Relaxed crystal structures

Cd3CoFe8O16 (P-4m2), relaxed in r2SCAN+U:
{"group": "P-4m2", "cell": {"a": 6.121, "c": 8.691}, "sites": [["Cd", "1a", 0, 0, 0], ["Cd", "2g", 0, 0.5, 0.2495], ["Co", "1c", 0.5, 0.5, 0.5], ["Fe", "4j", 0.2528, 0, 0.379], ["Fe", "4k", 0.2525, 0.5, 0.8701], ["O", "4j", 0.2159, 0, 0.6091], ["O", "4j", 0.2842, 0, 0.1465], ["O", "4k", 0.2315, 0.5, 0.6315], ["O", "4k", 0.2828, 0.5, 0.1056]]}

MgMn3Cr8O16 (P-4m2), relaxed in r2SCAN+U:
{"group": "P-4m2", "cell": {"a": 5.953, "c": 8.433}, "sites": [["Mg", "1a", 0, 0, 0], ["Mn", "1c", 0.5, 0.5, 0.5], ["Mn", "2g", 0, 0.5, 0.2513], ["Cr", "4j", 0.2495, 0, 0.3733], ["Cr", "4k", 0.2485, 0.5, 0.8763], ["O", "4j", 0.2224, 0, 0.6099], ["O", "4j", 0.2717, 0, 0.1353], ["O", "4k", 0.2218, 0.5, 0.6401], ["O", "4k", 0.2778, 0.5, 0.1117]]}

MgFe3Cr8O16 (P-4m2), relaxed in r2SCANh:
{"group": "P-4m2", "cell": {"a": 5.895, "c": 8.361}, "sites": [["Mg", "1a", 0, 0, 0], ["Fe", "1c", 0.5, 0.5, 0.5], ["Fe", "2g", 0, 0.5, 0.2528], ["Cr", "4j", 0.2502, 0, 0.3737], ["Cr", "4k", 0.249, 0.5, 0.876], ["O", "4j", 0.225, 0, 0.6116], ["O", "4j", 0.2718, 0, 0.1359], ["O", "4k", 0.2257, 0.5, 0.6385], ["O", "4k", 0.2741, 0.5, 0.1128]]}
